Relaxed structures from a DFT study of N on O's site in amorphous In-Ga-Zn oxide (In:Ga:Zn = 1:3:2)

They can include metastable forms and reference structures, such as a clean host or a free molecule. Learned potentials proposed many of the starting structures, and made any amorphous part.

A periodic cell (Ga36In12NO95Zn24, charge +1), relaxed in r2SCAN:
168
Lattice="12.8171 0 0 0 12.8171 0 0 0 12.8171" pbc="T T T"
O 12.655 0.572 0.127
Ga 3.332 10.362 0.181
O 5.011 9.549 0.329
O 12.787 11.026 0.361
O 11.355 6.155 0.529
O 2.966 12.111 0.566
Ga 12.816 5.074 0.73
Ga 2.947 5.136 0.8
O 6.261 7.1 0.77
Zn 4.445 7.719 0.937
O 6.133 12.213 0.93
O 12.72 3.225 1.007
Ga 9.837 0.793 1.052
Ga 9.176 9.253 1.14
Ga 4.319 2.682 1.242
In 0.313 9.163 1.173
O 8.87 7.476 1.642
O 2.452 9.509 1.589
Zn 6.18 10.365 1.62
Zn 7.75 3.378 1.663
O 10.956 9.169 1.7
O 8.331 1.404 1.777
O 4.345 4.499 1.766
O 1.438 5.465 1.773
Ga 12.525 12.166 1.836
Ga 6.691 0.683 2.075
O 6.013 2.452 2.22
O 8.025 10.275 2.181
Zn 2.764 0.143 2.28
Ga 7.222 7.1 2.341
In 10.823 6.954 2.357
O 10.798 12.672 2.35
O 3.76 6.971 2.534
Ga 0.135 2.359 2.636
O 0.788 0.623 2.673
O 3.52 1.814 2.714
O 0.338 7.794 2.703
O 8.819 4.383 2.937
O 11.664 5.105 2.972
O 6.472 5.572 3.085
Ga 2.098 7.372 3.242
O 4.978 10.48 3.197
O 0.058 10.898 3.217
O 11.174 2.278 3.284
Ga 3.155 10.119 3.261
Ga 4.568 5.509 3.453
Ga 10.454 3.941 3.633
Zn 0.609 5.084 3.717
O 6.108 0.383 3.802
O 7.132 8.226 3.828
O 2.68 11.797 3.833
O 0.971 3.206 4.002
In 11.378 9.622 3.961
Ga 8.097 9.778 3.98
Ga 10.813 0.606 4.063
Ga 5.558 2.241 4.144
O 10.432 7.738 4.205
Ga 7.594 4.774 4.311
O 2.541 8.813 4.329
O 2.205 5.924 4.415
O 4.422 3.815 4.488
O 9.633 10.541 4.625
Ga 5.52 11.62 4.551
Ga 0.917 12.09 4.559
In 2.748 2.468 4.71
O 7.105 3.058 4.84
O 9.316 0.717 5.068
O 12.097 0.002 5.183
O 4.801 6.377 5.162
O 7.107 10.839 5.196
O 10.042 4.032 5.425
Zn 6.384 7.44 5.432
O 1.755 0.831 5.598
O 4.535 1.51 5.708
O 12.756 5.702 5.705
Zn 11.492 7.239 5.698
O 7.572 5.829 5.783
O 12.31 9.036 5.797
Zn 1.485 9.061 5.899
In 8.682 2.407 6.06
O 1.327 10.995 6.131
In 8.712 11.867 6.147
Ga 1.726 5.918 6.199
O 4.754 11.405 6.212
In 4.682 4.875 6.511
In 2.953 12.27 6.627
Zn 12.769 1.062 6.777
O 2.56 4.309 6.795
In 11.624 4.421 6.867
O 7.365 0.982 7.017
O 2.072 7.524 7.02
Zn 8.837 5.53 7.131
O 6.548 8.5 7.052
Zn 6.07 10.327 7.145
Ga 5.627 1.723 7.169
Zn 12.24 10.484 7.161
O 10.603 6.418 7.318
O 11.346 2.404 7.377
O 10.236 11.129 7.439
O 5.711 3.519 7.626
O 8.828 3.544 7.8
O 12.529 12.268 8.08
O 1.251 1.695 8.216
O 4.62 6.357 8.239
O 7.628 11.186 8.157
Ga 1.706 3.466 8.304
O 0.251 4.602 8.396
Ga 3.248 7.718 8.42
In 6.519 7.263 8.644
Ga 9.151 10.195 8.649
Ga 10.936 7.676 8.691
O 12.15 9.042 8.672
O 2.733 12.183 8.689
O 5.358 0.912 8.802
Ga 10.122 2.598 8.774
O 3.845 9.414 8.789
O 9.552 0.857 8.948
O 7.878 5.726 8.883
Zn 7.076 3.91 8.953
Ga 10.909 12.418 9.025
O 9.188 8.415 9.065
In 7.425 0.48 9.17
Ga 0.978 0.16 9.39
Zn 3.848 0.598 9.846
O 2.821 3.714 9.77
O 2.589 6.8 9.88
Ga 3.052 10.689 9.922
Zn 3.958 5.31 9.952
Zn 9.446 5.513 10.145
O 11.225 6.461 10.052
O 7.513 2.447 10.219
O 10.323 3.744 10.218
Zn 12.449 4.744 10.218
N 9.97 11.089 10.164
Zn 0.035 9.705 10.342
O 12.032 0.284 10.435
O 1.268 11.244 10.521
O 6.411 7.96 10.591
O 2.193 1.045 10.816
O 5.625 4.776 10.763
Zn 8.398 8.281 10.973
O 11.035 10.428 10.984
O 4.395 11.779 10.955
O 0.238 3.044 11.06
O 7.227 12.407 11.118
Ga 2.083 2.871 11.244
Zn 4.964 8.935 11.195
O 3.087 9.407 11.402
Zn 6.076 2.994 11.495
Zn 8.948 2.992 11.542
Ga 1.841 7.129 11.502
O 8.744 6.521 11.578
Ga 8.694 11.407 11.598
O 0.65 5.638 11.781
Zn 11.769 7.055 11.765
O 0.438 8.391 11.877
Ga 11.669 11.996 11.922
In 6.861 5.875 12.063
Ga 5.568 12.688 12.068
Zn 1.567 12.552 12.169
Ga 12.084 2.228 12.343
O 8.504 9.694 12.28
O 5.082 1.67 12.454
O 7.549 3.896 12.645
O 3.274 6.626 12.559
O 10.283 2.171 12.694
O 9.942 12.215 12.68
O 2.905 3.397 12.797

A periodic cell (Ga36In12NO95Zn24, charge +1), relaxed in HSE06:
168
Lattice="12.8171 0 0 0 12.8171 0 0 0 12.8171" pbc="T T T"
O 12.663 0.55 0.13
Ga 3.324 10.346 0.198
O 5.002 9.538 0.361
O 12.763 11.007 0.383
O 11.34 6.145 0.545
O 2.962 12.094 0.543
Ga 2.934 5.106 0.812
Ga 12.789 5.056 0.762
O 6.255 7.092 0.765
Zn 4.43 7.688 0.933
O 6.138 12.224 0.917
Ga 9.834 0.783 1.047
O 12.699 3.205 1.014
Ga 9.18 9.251 1.139
Ga 4.327 2.67 1.229
In 0.314 9.151 1.181
O 8.863 7.48 1.649
O 2.448 9.513 1.607
Zn 6.172 10.388 1.632
Zn 7.765 3.364 1.669
O 4.353 4.483 1.75
O 10.956 9.148 1.708
O 8.327 1.393 1.762
O 1.43 5.417 1.781
Ga 12.506 12.146 1.85
Ga 6.686 0.688 2.069
O 6.016 2.451 2.231
O 8.027 10.273 2.175
Zn 2.737 0.112 2.253
Ga 7.213 7.114 2.337
In 10.812 6.946 2.357
O 10.793 12.689 2.359
O 3.76 6.939 2.544
Ga 0.141 2.342 2.636
O 0.774 0.605 2.669
O 3.507 1.78 2.658
O 0.372 7.784 2.686
O 8.844 4.376 2.928
O 11.679 5.106 2.97
O 6.494 5.568 3.068
O 4.976 10.512 3.21
O 0.023 10.897 3.243
O 11.191 2.283 3.299
Ga 2.114 7.37 3.263
Ga 3.163 10.116 3.272
Ga 4.594 5.482 3.442
Ga 10.473 3.944 3.632
Zn 0.633 5.054 3.721
O 6.131 0.393 3.799
O 7.104 8.248 3.808
O 2.654 11.783 3.817
O 1.015 3.177 3.98
In 11.366 9.605 3.97
Ga 8.081 9.788 3.971
Ga 10.823 0.621 4.07
Ga 5.607 2.262 4.16
O 10.449 7.724 4.195
Ga 7.631 4.795 4.295
O 2.563 8.81 4.341
O 2.184 5.943 4.447
O 4.406 3.795 4.469
In 2.782 2.387 4.637
O 9.624 10.516 4.627
Ga 5.528 11.65 4.558
Ga 0.913 12.083 4.565
O 7.137 3.091 4.843
O 9.337 0.715 5.094
O 12.119 0.038 5.182
O 4.842 6.328 5.154
O 7.117 10.863 5.194
O 10.06 4.013 5.419
Zn 6.398 7.433 5.426
O 1.802 0.803 5.603
O 4.584 1.528 5.684
O 12.736 5.672 5.712
O 7.667 5.893 5.716
Zn 11.491 7.227 5.701
O 12.301 9.028 5.794
Zn 1.475 9.046 5.893
In 8.698 2.417 6.059
O 1.313 10.982 6.132
In 8.744 11.852 6.137
Ga 1.688 5.918 6.219
O 4.757 11.423 6.21
In 4.618 4.866 6.511
In 2.937 12.213 6.641
Zn 12.771 1.068 6.789
O 2.543 4.351 6.844
In 11.605 4.42 6.882
O 7.379 1.026 7.031
O 2.034 7.518 7.036
O 6.522 8.494 7.048
Zn 8.834 5.569 7.129
Zn 6.102 10.335 7.118
Ga 5.637 1.743 7.166
Zn 12.24 10.474 7.176
O 10.614 6.423 7.333
O 11.336 2.415 7.39
O 10.249 11.135 7.438
O 5.699 3.543 7.603
O 8.842 3.569 7.785
O 7.655 11.203 8.133
O 12.527 12.278 8.094
O 1.241 1.709 8.22
O 4.584 6.369 8.245
Ga 1.687 3.478 8.321
O 0.221 4.592 8.411
Ga 3.199 7.718 8.438
In 6.466 7.271 8.64
Ga 9.168 10.213 8.648
Ga 10.945 7.685 8.701
O 12.17 9.035 8.679
O 2.722 12.19 8.691
O 5.372 0.94 8.798
Ga 10.109 2.609 8.775
O 3.75 9.428 8.758
Zn 7.09 3.915 8.909
O 7.845 5.753 8.856
O 9.556 0.868 8.97
Ga 10.915 12.435 9.04
O 9.216 8.441 9.062
In 7.432 0.496 9.161
Ga 0.976 0.175 9.392
Zn 3.856 0.586 9.827
O 2.805 3.72 9.78
O 2.566 6.797 9.902
Ga 3.036 10.694 9.926
Zn 3.948 5.314 9.96
Zn 9.423 5.542 10.12
O 11.205 6.475 10.065
O 7.519 2.468 10.198
O 10.305 3.763 10.21
Zn 12.41 4.722 10.23
N 9.991 11.094 10.166
Zn 0.041 9.696 10.355
O 12.04 0.281 10.45
O 6.414 8.076 10.522
O 1.264 11.248 10.525
O 2.199 1.048 10.806
O 5.611 4.805 10.803
O 4.432 11.785 10.93
Zn 8.37 8.291 10.954
O 11.035 10.444 10.966
O 0.234 3.029 11.073
O 7.248 12.415 11.104
Ga 2.076 2.866 11.245
Zn 5.007 9.033 11.216
O 3.112 9.439 11.405
Zn 6.088 3.005 11.475
Zn 8.959 2.993 11.539
Ga 1.808 7.083 11.519
O 8.697 6.524 11.557
Ga 8.708 11.408 11.591
O 0.609 5.619 11.801
Zn 11.763 7.04 11.782
O 0.44 8.374 11.892
Ga 11.673 11.987 11.93
In 6.869 5.839 12.105
Ga 5.586 12.698 12.054
Zn 1.569 12.553 12.152
O 8.528 9.699 12.276
Ga 12.089 2.203 12.351
O 5.107 1.677 12.45
O 7.563 3.883 12.65
O 3.234 6.605 12.582
O 10.288 2.147 12.683
O 9.948 12.204 12.685
O 2.902 3.381 12.794

A periodic cell (Ga36In12O96Zn24), relaxed in r2SCAN:
168
Lattice="12.8171 0 0 0 12.8171 0 0 0 12.8171" pbc="T T T"
O 12.759 0.494 0.042
Ga 3.292 10.32 0.118
O 4.957 9.503 0.367
O 12.638 10.848 0.389
O 2.881 12.085 0.396
O 11.553 6.432 0.583
Ga 12.816 5.137 0.653
Ga 2.892 5.109 0.752
O 6.249 7.041 0.783
Ga 9.759 0.61 0.945
Zn 4.427 7.666 0.934
O 12.587 3.286 0.986
Ga 9.218 9.163 0.971
O 5.943 12.202 1.032
In 0.304 9.002 1.212
Ga 4.325 2.712 1.26
Zn 6.295 10.289 1.519
O 8.887 7.402 1.585
O 2.412 9.508 1.552
O 8.288 1.319 1.69
Zn 7.745 3.322 1.682
Ga 12.545 12.203 1.707
O 4.27 4.509 1.8
O 1.414 5.457 1.753
O 10.972 9.148 1.904
Zn 2.685 0.124 2.112
Ga 6.64 0.672 2.104
O 8.137 10.186 2.124
O 6.011 2.454 2.319
Ga 7.245 7.048 2.328
O 10.814 12.682 2.282
In 10.79 6.984 2.449
O 0.753 0.682 2.624
O 3.433 1.788 2.592
Ga 0.086 2.411 2.607
O 3.83 7.013 2.594
O 0.427 7.786 2.863
O 8.812 4.304 2.977
O 11.629 5.14 2.99
O 6.489 5.512 3.102
O 4.998 10.396 3.069
Ga 3.175 10.152 3.192
O 0.081 10.997 3.196
O 11.167 2.282 3.329
Ga 2.2 7.431 3.334
Ga 4.584 5.489 3.461
Ga 10.465 3.947 3.66
Zn 0.608 5.211 3.668
O 2.704 11.842 3.729
O 6.08 0.347 3.834
O 7.238 8.157 3.818
O 0.935 3.309 3.93
Ga 8.232 9.722 3.919
Ga 10.82 0.57 4.025
In 11.443 9.674 3.981
Ga 5.651 2.164 4.297
Ga 7.596 4.707 4.347
O 10.448 7.777 4.311
O 2.277 5.912 4.411
O 2.622 8.902 4.369
Ga 5.565 11.477 4.437
In 2.727 2.517 4.486
O 4.462 3.704 4.536
Ga 0.94 12.157 4.503
O 9.699 10.549 4.703
O 7.191 2.991 4.965
O 7.174 10.818 4.967
O 9.335 0.698 5.06
O 12.121 0.05 5.19
O 4.848 6.292 5.176
O 1.813 0.928 5.433
Zn 6.438 7.386 5.395
O 10.095 4.107 5.459
O 0.015 5.809 5.734
O 7.604 5.776 5.806
Zn 11.573 7.355 5.772
O 12.389 9.158 5.832
O 4.684 1.397 5.901
Zn 1.572 9.236 5.93
O 4.687 11.2 6.02
In 8.884 2.405 6.138
In 8.617 11.849 6.117
Ga 1.812 6.021 6.191
O 1.377 11.174 6.162
In 3.149 12.471 6.4
In 4.727 4.822 6.563
Zn 12.768 1.115 6.756
O 2.607 4.444 6.856
In 11.69 4.513 6.87
O 2.171 7.636 6.999
O 6.52 8.394 7.028
Zn 8.93 5.576 7.11
O 7.641 0.991 7.215
Zn 5.733 10.123 7.221
Zn 12.294 10.586 7.222
Ga 5.86 1.691 7.29
O 11.391 2.46 7.326
O 10.663 6.512 7.37
O 5.838 3.514 7.656
O 10.231 11.203 7.662
O 7.438 11.017 7.753
O 8.993 3.572 7.872
O 1.412 1.758 8.033
Ga 1.75 3.544 8.293
O 4.654 6.325 8.256
O 12.57 12.469 8.263
Ga 3.35 7.747 8.408
O 0.234 4.583 8.461
O 3.06 12.272 8.493
O 4.071 9.463 8.633
Ga 8.86 10.252 8.594
In 6.554 7.214 8.651
Ga 10.992 7.798 8.746
O 12.261 9.112 8.675
Ga 10.326 2.67 8.852
Zn 7.22 3.931 8.946
O 7.983 5.755 8.875
O 5.637 0.981 8.957
Ga 1.383 0.164 9.101
O 9.252 8.561 9.139
Ga 10.886 12.229 9.159
In 7.703 0.542 9.417
O 9.907 0.965 9.354
Zn 4.033 0.68 9.82
O 2.827 3.76 9.784
Ga 3.318 10.74 9.835
O 2.642 6.862 9.866
Zn 3.991 5.338 9.999
O 8.869 11.452 10.01
Zn 9.536 5.614 10.128
O 11.294 6.595 10.116
O 7.661 2.561 10.268
O 10.447 3.862 10.286
Zn 12.421 4.766 10.296
Zn 0.232 9.831 10.292
O 1.533 11.317 10.293
O 11.642 11.278 10.534
O 6.446 7.841 10.605
O 2.283 1.063 10.662
O 5.663 4.786 10.797
O 4.508 11.848 10.894
O 0.199 2.874 11.001
Zn 8.477 8.403 11.043
Ga 2.055 2.868 11.214
Zn 5.112 8.881 11.325
O 3.235 9.454 11.273
O 7.121 0 11.435
Zn 6.181 3.015 11.523
Ga 1.763 7.068 11.456
Zn 9.058 3.051 11.597
O 8.826 6.589 11.585
O 0.76 5.477 11.749
Ga 8.19 11.378 11.735
Zn 11.351 7.472 11.836
O 0.499 8.42 11.834
Zn 1.443 12.496 11.949
In 6.939 5.92 12.029
O 10.324 9.13 12.146
Ga 11.095 10.833 12.179
Ga 5.412 12.797 12.195
Ga 12.118 2.135 12.399
O 7.795 9.719 12.354
O 5.064 1.797 12.527
O 10.295 1.946 12.596
O 3.222 6.626 12.553
O 7.633 3.937 12.686
O 2.85 3.384 12.785
O 9.67 11.864 12.766

A periodic cell (Ga36In12NO95Zn24, net moment 1 μB), relaxed in r2SCAN:
168
Lattice="12.8171 0 0 0 12.8171 0 0 0 12.8171" pbc="T T T"
O 12.763 0.434 -0.001
O 2.794 3.352 0.003
Ga 3.265 10.242 0.122
O 12.476 10.764 0.383
O 2.937 12.048 0.384
O 4.893 9.433 0.532
O 11.688 6.585 0.65
Ga 0.003 5.136 0.658
Ga 2.877 5.081 0.748
O 6.329 7.041 0.757
Ga 9.722 0.582 0.923
Zn 4.462 7.564 0.879
O 12.58 3.274 0.956
In 0.266 8.874 1.117
O 5.928 12.207 1.05
Ga 9.345 9.061 1.17
Ga 4.31 2.708 1.273
O 2.321 9.524 1.554
Zn 6.234 10.3 1.568
O 8.291 1.327 1.708
Zn 7.743 3.329 1.664
O 8.984 7.285 1.652
Ga 12.521 12.141 1.678
O 4.27 4.502 1.789
O 1.415 5.46 1.762
O 11.018 9.099 1.993
O 8.114 10.106 2.032
Zn 2.688 0.099 2.096
Ga 6.636 0.686 2.103
O 10.792 12.644 2.247
O 6.016 2.471 2.313
Ga 7.286 7 2.32
O 0.75 0.646 2.563
O 3.443 1.758 2.599
Ga 0.103 2.379 2.569
In 10.908 6.942 2.588
O 3.824 6.991 2.566
O 0.414 7.775 2.882
O 8.834 4.287 2.957
O 11.674 5.056 2.953
O 6.5 5.486 3.085
O 4.972 10.41 3.112
Ga 3.148 10.144 3.169
O 0.07 11.002 3.209
O 11.184 2.238 3.29
Ga 2.198 7.416 3.318
Ga 4.585 5.482 3.45
Ga 10.478 3.89 3.635
Zn 0.65 5.155 3.677
O 2.698 11.837 3.732
O 6.072 0.373 3.834
O 7.253 8.153 3.78
O 0.958 3.259 3.903
Ga 8.22 9.728 3.884
Ga 10.829 0.534 3.996
In 11.494 9.66 4.039
Ga 5.661 2.187 4.284
Ga 7.622 4.693 4.329
O 2.295 5.903 4.412
O 10.481 7.763 4.401
O 2.63 8.884 4.354
Ga 5.546 11.513 4.448
In 2.748 2.484 4.494
O 4.46 3.708 4.522
Ga 0.942 12.144 4.498
O 9.704 10.542 4.64
O 7.189 10.869 4.88
O 9.354 0.694 5.045
O 7.211 2.988 4.959
O 12.129 0.045 5.179
O 4.874 6.284 5.155
O 1.806 0.914 5.445
O 10.127 4.079 5.432
Zn 6.463 7.372 5.363
O 0.023 5.79 5.722
O 7.678 5.805 5.747
O 4.67 1.415 5.887
Zn 11.613 7.359 5.863
O 12.436 9.143 5.869
Zn 1.623 9.227 5.936
In 8.907 2.4 6.139
O 4.727 11.244 6.056
In 8.634 11.84 6.081
Ga 1.816 6.016 6.189
O 1.396 11.16 6.165
In 3.147 12.465 6.419
In 4.701 4.832 6.553
Zn 0.001 1.118 6.735
O 2.595 4.433 6.853
In 11.703 4.497 6.86
O 2.177 7.625 6.996
O 6.471 8.351 7.005
Zn 8.957 5.599 7.083
O 7.652 0.991 7.198
Zn 5.699 10.078 7.23
Ga 5.873 1.71 7.253
O 11.43 2.446 7.312
Zn 12.367 10.561 7.258
O 10.701 6.492 7.433
O 5.877 3.539 7.59
O 7.503 10.867 7.634
O 10.307 11.218 7.612
O 9.044 3.586 7.865
O 1.446 1.762 8.04
Ga 1.752 3.551 8.31
O 4.621 6.306 8.251
O 12.637 12.463 8.272
Ga 3.338 7.752 8.423
O 0.226 4.58 8.472
O 3.084 12.277 8.509
In 6.5 7.207 8.647
O 4.051 9.478 8.569
Ga 8.957 10.256 8.561
O 12.327 9.087 8.702
O 7.967 5.77 8.825
Ga 11.042 7.796 8.818
O 5.656 1.07 8.944
Ga 10.387 2.693 8.85
Zn 7.196 3.957 8.925
Ga 1.425 0.18 9.125
Ga 10.954 12.273 9.091
O 9.308 8.569 9.158
In 7.719 0.65 9.428
O 10.011 1 9.397
Zn 4.066 0.716 9.804
O 2.824 3.77 9.802
O 2.609 6.843 9.847
Ga 3.363 10.744 9.845
N 8.688 11.553 9.904
Zn 3.988 5.351 10.026
Zn 9.511 5.604 10.008
O 7.704 2.629 10.247
O 11.271 6.591 10.194
O 10.458 3.891 10.289
Zn 12.416 4.781 10.308
O 1.542 11.312 10.317
Zn 0.245 9.813 10.352
O 11.469 11.159 10.478
O 6.397 7.696 10.625
O 2.312 1.071 10.67
O 5.679 4.736 10.753
O 4.564 11.905 10.851
O 0.19 2.845 10.979
Zn 8.344 8.482 10.997
Ga 2.042 2.873 11.221
O 3.443 9.486 11.251
Ga 1.758 7.043 11.449
O 7.083 0.222 11.519
Zn 6.211 2.981 11.527
O 8.852 6.625 11.536
Zn 5.454 9.159 11.466
Zn 9.092 3.054 11.595
Ga 8.027 11.483 11.676
O 0.762 5.446 11.762
O 0.672 8.493 11.839
O 7.281 9.866 11.943
In 6.928 5.912 11.97
Zn 10.735 7.2 11.974
Zn 1.509 12.505 11.956
Ga 5.365 0.016 12.226
O 10.048 9.128 12.239
Ga 10.951 10.803 12.161
Ga 12.127 2.09 12.381
O 5.028 1.835 12.543
O 3.242 6.55 12.51
O 10.3 1.909 12.582
O 7.662 3.957 12.668
O 9.529 11.835 12.75

A periodic cell (Ga36In12NO95Zn24, net moment 1 μB), relaxed in HSE06:
168
Lattice="12.8171 0 0 0 12.8171 0 0 0 12.8171" pbc="T T T"
O 12.763 0.431 0
Ga 3.291 10.253 0.122
O 12.456 10.777 0.394
O 2.928 12.044 0.376
O 4.904 9.424 0.53
Ga 0.003 5.11 0.649
O 11.613 6.473 0.641
Ga 2.874 5.077 0.759
O 6.335 7.032 0.766
Ga 9.713 0.583 0.925
Zn 4.468 7.558 0.896
O 12.568 3.258 0.967
O 5.934 12.219 1.039
In 0.298 8.925 1.128
Ga 9.363 9.04 1.177
Ga 4.313 2.708 1.264
O 2.34 9.541 1.55
Zn 6.234 10.314 1.563
O 8.281 1.321 1.704
Zn 7.749 3.327 1.661
O 8.993 7.28 1.674
Ga 12.504 12.151 1.686
O 4.267 4.493 1.792
O 1.404 5.414 1.764
O 11.04 9.077 1.984
O 8.121 10.084 2.015
Zn 2.668 0.089 2.086
Ga 6.623 0.7 2.098
O 6.013 2.478 2.314
Ga 7.294 7.001 2.326
O 10.782 12.663 2.256
O 0.737 0.645 2.561
O 3.439 1.746 2.567
Ga 0.096 2.377 2.576
In 10.935 6.927 2.572
O 3.822 6.965 2.575
O 0.443 7.761 2.825
O 8.84 4.264 2.97
O 11.677 5.057 3.007
O 6.512 5.482 3.08
O 4.968 10.426 3.105
Ga 3.153 10.143 3.169
O 0.044 11.004 3.217
O 11.189 2.244 3.31
Ga 2.204 7.409 3.323
Ga 4.603 5.463 3.444
Ga 10.48 3.89 3.659
Zn 0.666 5.131 3.684
O 2.679 11.826 3.716
O 6.042 0.387 3.816
O 7.241 8.158 3.778
O 0.976 3.237 3.9
Ga 8.207 9.727 3.864
Ga 10.839 0.548 4.007
In 11.486 9.646 4.034
Ga 5.662 2.189 4.295
Ga 7.628 4.686 4.324
O 2.626 8.884 4.342
O 2.271 5.924 4.439
O 10.517 7.75 4.375
Ga 5.544 11.528 4.436
In 2.753 2.44 4.451
O 4.438 3.681 4.522
Ga 0.943 12.132 4.506
O 9.699 10.504 4.639
O 7.205 10.92 4.81
O 7.21 2.99 4.963
O 9.376 0.686 5.078
O 12.146 0.064 5.178
O 4.896 6.238 5.15
O 1.839 0.896 5.441
Zn 6.472 7.353 5.367
O 10.131 4.047 5.455
O 7.723 5.819 5.712
O 0.013 5.774 5.754
O 4.689 1.4 5.894
Zn 11.614 7.349 5.859
O 12.436 9.14 5.855
Zn 1.625 9.222 5.93
O 4.729 11.236 6.038
In 8.652 11.815 6.048
In 8.889 2.394 6.143
Ga 1.794 6.025 6.212
O 1.403 11.156 6.164
In 3.155 12.448 6.419
In 4.664 4.825 6.561
Zn 0.004 1.125 6.744
O 2.588 4.462 6.884
In 11.692 4.494 6.882
O 2.172 7.629 7.01
O 6.433 8.316 7.019
Zn 8.96 5.61 7.077
O 7.644 1.014 7.217
Zn 5.716 10.067 7.206
Ga 5.871 1.722 7.26
O 11.445 2.457 7.347
Zn 12.363 10.542 7.26
O 10.699 6.501 7.439
O 7.547 10.825 7.547
O 5.87 3.555 7.573
O 10.332 11.23 7.631
O 9.052 3.577 7.861
O 1.455 1.775 8.034
Ga 1.742 3.56 8.318
O 4.6 6.306 8.258
O 12.66 12.474 8.279
Ga 3.327 7.761 8.437
O 0.219 4.581 8.48
Ga 8.967 10.277 8.544
O 3.091 12.288 8.501
O 4.036 9.485 8.575
In 6.474 7.182 8.655
O 12.335 9.081 8.706
O 7.96 5.773 8.809
Ga 11.039 7.805 8.823
Ga 10.377 2.68 8.861
Zn 7.223 3.944 8.887
O 5.655 1.109 8.958
Ga 1.442 0.195 9.117
Ga 10.992 12.284 9.091
O 9.324 8.602 9.161
In 7.706 0.674 9.43
O 10.015 0.983 9.407
Zn 4.063 0.719 9.799
O 2.809 3.776 9.809
Ga 3.366 10.754 9.847
O 2.61 6.868 9.873
N 8.621 11.568 9.883
Zn 3.974 5.356 10.035
Zn 9.505 5.611 10.001
O 7.71 2.643 10.242
O 11.256 6.599 10.193
O 10.447 3.891 10.283
Zn 12.407 4.787 10.311
O 1.55 11.316 10.306
Zn 0.249 9.817 10.355
O 11.457 11.154 10.48
O 6.398 7.701 10.615
O 2.3 1.082 10.662
O 5.664 4.766 10.788
O 4.566 11.926 10.852
O 0.185 2.851 11.004
Zn 8.341 8.488 10.982
Ga 2.033 2.88 11.224
O 3.459 9.51 11.255
O 7.093 0.241 11.523
Zn 6.217 3.011 11.522
O 8.833 6.629 11.524
Ga 1.751 7.045 11.47
Zn 5.462 9.168 11.457
Zn 9.096 3.065 11.604
Ga 8.029 11.503 11.681
O 0.756 5.454 11.764
O 0.668 8.495 11.864
O 7.282 9.887 11.907
Zn 1.509 12.509 11.946
In 6.927 5.923 11.977
Zn 10.719 7.187 11.98
Ga 5.38 0.036 12.217
O 10.047 9.126 12.247
Ga 10.944 10.798 12.162
Ga 12.122 2.081 12.392
O 5.037 1.848 12.538
O 3.223 6.557 12.54
O 10.298 1.903 12.587
O 7.67 3.97 12.668
O 9.531 11.842 12.744
O 2.799 3.359 12.812
